Relaxed surfaces of BiTaO4 (P-1)

Miller indices refer to the conventional cell with roughly a = 5.6 Å, b = 7.7 Å, c = 7.8 Å, alpha = 102.4°, beta = 90.0°, gamma = 93.4°. A slab's termination, or an adsorbate's site, needn't be the most stable one. Unless it was free, the lattice is the bulk crystal's, which may come from another functional.

A (001) slab (8 Bi, 32 O and 8 Ta atoms), relaxed in r2SCAN+rVV10:
48
Lattice="5.5727 0 0 -0.4609 7.6382 0 0 0 29.216" pbc="T T F"
O 1.604 5.401 7.459
Bi 3.546 6.509 7.992
O 5.225 1.041 8.115
O 2.765 0.561 8.502
O 4.908 3.862 8.506
Ta 3.942 2.229 8.839
O 2.149 3.042 8.921
Ta 1.077 4.665 9.049
O -0.156 6.258 9.566
O 2.624 5.792 9.794
Bi 1.099 0.594 9.953
O 4.364 1.941 10.579
O 0.862 4.166 11.106
Bi 4.005 5.369 11.596
O 2.468 0.265 11.844
O 4.7 7.353 12.102
Ta 3.955 1.281 12.534
O 2.99 2.984 12.61
Ta 1.204 3.71 12.915
O 0.134 2.156 12.997
O 2.434 5.466 13.241
O -0.141 5.044 13.509
Bi 0.962 7.041 13.776
O 3.506 0.744 14.274
O 1.581 3.455 14.942
Bi 3.664 4.797 15.44
O 4.768 6.793 15.707
O 2.192 6.372 15.975
O 4.954 2.043 16.219
Ta 3.883 0.49 16.301
O 2.097 1.216 16.606
Ta 1.132 2.918 16.682
O -0.073 4.484 17.113
O 2.62 3.934 17.372
Bi 0.622 6.468 17.62
O 4.226 0.034 18.11
O 0.724 2.258 18.637
Bi 3.989 3.606 19.263
O 2.002 6.046 19.422
O 4.782 5.579 19.65
Ta 3.55 7.172 20.167
O 2.938 1.158 20.295
Ta 1.145 1.97 20.377
O 0.179 0.337 20.709
O 2.323 3.638 20.714
O -0.137 3.158 21.101
Bi 1.081 5.329 21.224
O 3.022 6.436 21.757

A (001) slab (8 Bi, 32 O and 8 Ta atoms), relaxed in r2SCAN+rVV10:
48
Lattice="5.5727 0 0 -0.4609 7.6382 0 0 0 29.2701" pbc="T T F"
O 0.686 4.443 7.493
Bi 4.136 5.376 7.966
O 2.613 0.222 8.099
O 3.051 2.998 8.548
O 4.75 7.372 8.46
Ta 3.953 1.257 8.853
O 0.166 2.178 9.082
Ta 1.269 3.713 9.074
O 2.478 5.417 9.545
O -0.237 5.048 9.749
Bi 0.964 7.078 9.904
O 3.45 0.931 10.566
O 1.528 3.456 11.154
Bi 3.666 4.868 11.682
O 4.774 6.887 11.883
O 2.222 6.456 12.253
O 4.951 2.103 12.515
Ta 3.899 0.527 12.577
O 2.133 1.293 12.939
Ta 1.124 2.966 12.947
O -0.091 4.556 13.346
O 2.602 4.039 13.604
Bi 0.647 6.51 13.878
O 4.316 0.031 14.338
O 0.759 2.449 14.932
Bi 3.967 3.608 15.392
O 2.013 6.079 15.666
O 4.706 5.562 15.924
O 2.942 1.187 16.331
Ta 3.49 7.152 16.323
Ta 1.176 1.953 16.693
O 0.125 0.377 16.755
O 2.392 3.662 17.017
O -0.159 3.231 17.387
Bi 0.949 5.25 17.588
O 3.086 6.662 18.117
O 1.626 1.549 18.704
Bi 3.651 3.04 19.366
O 4.852 5.07 19.522
O 2.137 4.701 19.725
O 4.91 0.302 20.188
Ta 3.345 6.405 20.197
Ta 1.122 1.223 20.417
O 1.563 7.12 20.722
O -0.135 2.746 20.811
O 2.463 2.258 21.171
Bi 0.479 4.742 21.305
O 3.929 5.675 21.777

A (1-20) slab (16 Bi, 64 O and 16 Ta atoms), relaxed in r2SCAN+rVV10:
96
Lattice="7.7572 0 0 1.7097 13.0222 0 0 0 27.5164" pbc="T T F"
O 3.185 9.407 7.512
O 2.425 12.609 7.835
O 6.428 2.71 8.089
O 3.01 2.741 8.307
O 2.59 6.52 8.282
Bi 4.147 11.275 8.299
O 6.622 12.846 8.291
O 0.848 4.375 8.495
O 4.731 4.79 8.464
O 6.317 9.985 8.583
Ta 2.816 4.625 8.734
O 6.832 6.468 8.743
Ta 6.666 4.496 8.788
Bi 0.91 1.393 8.872
Ta 2.725 8.312 8.932
Bi 8.151 11.471 8.858
O 8.557 8.614 9.042
Bi 4.825 1.665 9.243
Ta 6.629 8.285 9.319
O 4.665 7.998 9.476
O 2.945 10.328 9.843
O 2.503 0.215 9.919
O 6.998 0.487 10.079
O 6.528 4.01 10.545
O 2.86 4.692 10.585
O 2.58 8.001 11.024
O 6.73 8.41 11.2
O 8.06 11.186 11.161
O 4.763 0.374 11.661
Bi 4.396 6.848 11.66
O 4.846 11.149 11.721
Ta 2.891 0.069 11.831
O 2.393 2.02 11.851
Ta 6.796 0.116 12.02
Bi 2.832 10.122 11.962
O 2.609 12.639 12.135
O 0.733 4.23 12.345
Bi 8.464 6.725 12.275
Ta 2.606 3.78 12.373
O 4.605 3.662 12.502
O 6.905 1.9 12.606
Ta 6.51 3.912 12.566
Bi 6.73 10.199 12.559
O 6.384 5.803 12.656
O 2.797 5.854 13.007
O 4.491 8.568 12.975
O 8.582 8.803 13.219
O 8.06 12.185 13.672
O 3.091 0.146 13.844
O 2.568 3.528 14.298
O 6.659 3.762 14.542
O 8.354 6.477 14.51
O 4.767 6.528 14.86
O 4.246 10.431 14.91
Bi 4.421 2.131 14.957
Ta 4.64 8.419 14.95
O 6.546 8.669 15.015
Ta 8.545 8.551 15.143
Bi 2.687 5.606 15.242
O 2.661 8.101 15.171
O 2.494 12.714 15.382
Ta 4.355 12.214 15.497
Bi 0.561 2.209 15.555
O 8.758 10.311 15.666
Ta 8.259 12.262 15.686
O 6.304 1.182 15.795
Bi 6.755 5.483 15.857
O 6.388 11.956 15.855
O 4.42 3.921 16.317
O 3.091 1.145 16.356
O 0.813 4.329 16.493
O 8.29 7.639 16.932
O 4.623 8.32 16.971
O 4.153 11.844 17.438
O 8.648 12.116 17.598
O 0.449 2.003 17.673
O 6.486 4.333 18.041
Ta 4.522 4.046 18.197
Bi 6.325 10.665 18.273
O 2.594 3.717 18.474
Ta 0.668 4.019 18.585
Bi 2.484 10.938 18.644
Bi 3 0.86 18.658
Ta 4.485 7.834 18.729
O 4.319 5.863 18.774
Ta 8.335 7.706 18.783
O 4.833 2.346 18.933
O 2.546 7.956 19.022
O 6.419 7.541 19.052
Bi 7.003 1.056 19.218
O 0.804 5.811 19.234
O 8.14 9.59 19.209
O 6.238 12.507 19.226
O 4.722 9.621 19.427
O 2.678 12.744 19.681
O 7.966 2.924 20.004

A (1-10) slab (12 Bi, 48 O and 12 Ta atoms), relaxed in r2SCAN+rVV10:
72
Lattice="7.7572 0 0 1.701 9.0321 0 0 0 28.9507" pbc="T T F"
O 3.141 5.188 7.545
Bi 4.341 7.218 7.709
O 2.871 0.185 8.428
Bi 8.496 7.444 8.398
O 6.941 0.582 8.458
O 6.198 6.45 8.507
O 8.458 5.17 9.142
Ta 2.669 4.694 9.254
O 2.841 7.007 9.297
O 2.477 2.846 9.371
O 4.668 4.582 9.692
Ta 6.545 4.899 9.713
Ta 2.941 1.054 10.087
O 6.976 3.062 10.089
Ta 6.828 1.146 10.228
O 4.837 1.266 10.184
O 8.163 7.97 10.411
O 0.956 0.785 10.583
O 4.835 8.27 10.968
O 2.61 5.22 11.222
O 6.649 5.617 11.388
Bi 2.887 7.497 11.62
O 3.004 1.928 12.028
Bi 6.749 7.816 12.129
O 6.507 0.767 12.256
Bi 4.349 4.231 12.364
Bi 8.439 4.364 12.898
O 4.398 6.306 13.021
O 8.547 6.601 13.142
O 6.362 3.484 13.439
O 0.759 1.971 13.728
Ta 2.645 1.542 13.844
O 2.82 3.786 13.897
Ta 6.561 1.666 14.001
O 4.139 8.715 13.978
O 4.645 1.403 14.215
O 6.488 7.204 14.735
Ta 4.572 6.941 14.95
O 8.695 8.924 14.972
O 8.313 4.822 15.053
Ta 8.488 7.065 15.107
O 2.617 6.636 15.222
O 4.772 5.123 15.512
O 2.586 2.006 15.808
O 6.735 2.301 15.93
Bi 2.694 4.244 16.053
Bi 6.784 4.377 16.587
O 4.627 7.84 16.695
Bi 4.385 0.792 16.822
O 8.13 6.679 16.922
Bi 0.489 1.111 17.331
O 4.485 2.99 17.563
O 0.766 3.387 17.729
O 6.299 0.337 17.983
O 2.42 7.823 18.367
O 2.97 0.637 18.54
Ta 4.306 7.462 18.723
O 6.297 7.341 18.766
O 4.158 5.545 18.861
Ta 8.192 7.553 18.864
Ta 4.588 3.708 19.237
O 6.465 4.025 19.258
O 8.656 5.762 19.58
O 0.535 1.6 19.654
Ta 8.465 3.914 19.697
O 2.675 3.437 19.809
O 4.936 2.157 20.444
O 4.192 8.026 20.493
O 8.263 8.422 20.522
Bi 2.637 1.163 20.552
Bi 6.792 1.389 21.242
O 7.993 3.419 21.406

A (010) slab (8 Bi, 32 O and 8 Ta atoms), relaxed in r2SCAN+rVV10:
48
Lattice="5.5727 0 0 0.0121 7.7572 0 0 0 28.2216" pbc="T T F"
O 4.753 2.992 7.478
O 2.691 6.878 7.48
Bi 0.901 1.842 7.931
Bi 0.973 5.724 7.931
O 2.154 3.796 8.185
O 5.295 7.676 8.186
O 3.099 1.371 9.137
Ta 3.798 3.45 9.078
O 4.341 5.249 9.135
Ta 3.651 7.329 9.08
O 0.113 2.582 9.847
O 1.762 6.461 9.847
O 2.877 3.385 10.869
O 4.574 7.266 10.871
O 1.435 0.842 11.586
Ta 1.085 2.716 11.593
O 0.439 4.722 11.584
Ta 0.793 6.595 11.594
O 5.124 2.521 12.724
O 2.329 6.399 12.722
Bi 3.574 0.489 12.912
Bi 3.866 4.368 12.907
O 2.149 2.991 13.3
O 5.304 6.867 13.302
O 2.502 0.395 14.922
O 4.932 4.277 14.919
Bi 1.077 2.898 15.31
Bi 0.797 6.775 15.315
O 5.099 0.865 15.498
O 2.334 4.745 15.499
Ta 3.566 0.67 16.629
O 3.215 2.544 16.636
Ta 3.87 4.549 16.627
O 4.224 6.421 16.637
O 1.773 0.001 17.353
O 0.089 3.878 17.351
O 4.538 0.804 18.375
O 2.901 4.682 18.375
O 1.552 2.015 19.085
Ta 1.012 3.814 19.141
O 0.322 5.894 19.087
Ta 0.865 7.694 19.144
O 4.941 3.467 20.035
O 2.509 7.347 20.037
Bi 3.75 1.544 20.291
Bi 3.69 5.42 20.29
O 5.47 0.394 20.743
O 1.972 4.266 20.742

A (001) slab (12 Bi, 48 O and 12 Ta atoms), relaxed in r2SCAN+rVV10 with the first 28 atoms held:
72
Lattice="5.5727 0 0 -0.4609 7.6382 0 0 0 36.7802" pbc="T T F"
Bi 0.953 7.042 13.721
O 3.494 0.801 14.202
O 1.594 3.398 15.014
Bi 3.674 4.795 15.495
O 4.784 6.843 15.671
O 2.202 6.42 15.954
Ta 3.864 0.566 16.077
O 4.965 2.092 16.249
O 2.126 1.251 16.672
Ta 1.107 2.916 16.93
O -0.085 4.547 17.089
O 2.626 4.027 17.38
Bi 0.635 6.551 17.546
O 4.274 0.032 18.011
O 0.802 2.448 18.769
Bi 3.979 3.567 19.234
O 1.989 6.091 19.4
O 4.7 5.571 19.692
Ta 3.507 7.202 19.85
O 2.949 1.229 20.108
O 0.11 0.387 20.531
Ta 1.211 1.914 20.704
O 2.413 3.698 20.826
O -0.169 3.275 21.11
Bi 0.94 5.323 21.285
O 3.021 6.72 21.766
O 1.582 1.679 22.578
Bi 3.662 3.076 23.059
O 1.649 5.313 7.548
Bi 3.545 6.39 8.005
O 5.265 1.036 8.07
O 2.813 0.502 8.478
O 4.913 3.841 8.521
Ta 3.97 2.192 8.788
O 2.16 2.965 8.963
Ta 1.086 4.601 9.169
O -0.139 6.213 9.586
O 2.65 5.75 9.844
Bi 1.133 0.558 9.884
O 4.429 1.912 10.535
O 0.895 4.137 11.171
Bi 4.026 5.308 11.636
O 2.493 0.276 11.8
O 4.708 7.323 12.135
Ta 3.996 1.3 12.411
O 3.03 2.987 12.598
O 0.151 2.129 13.007
Ta 1.246 3.675 13.074
O 2.453 5.464 13.255
O -0.115 5.037 13.543
O 4.729 5.081 23.237
O 2.162 4.654 23.525
Ta 3.369 6.443 23.707
O 4.925 0.351 23.773
O 1.585 7.131 24.182
Ta 1.08 1.18 24.369
O -0.093 2.795 24.645
O 2.582 2.204 24.98
Bi 0.588 4.81 25.144
O 3.72 5.981 25.609
O 0.647 0.568 26.246
Bi 3.943 1.922 26.896
O 1.965 4.368 26.936
O 4.754 3.905 27.194
Ta 3.529 5.517 27.611
O 2.454 7.153 27.817
Ta 1.106 0.288 27.992
O 2.263 1.978 28.303
O -0.298 6.277 28.259
O 5.383 1.444 28.71
Bi 1.069 3.728 28.775
O 2.966 4.805 29.232
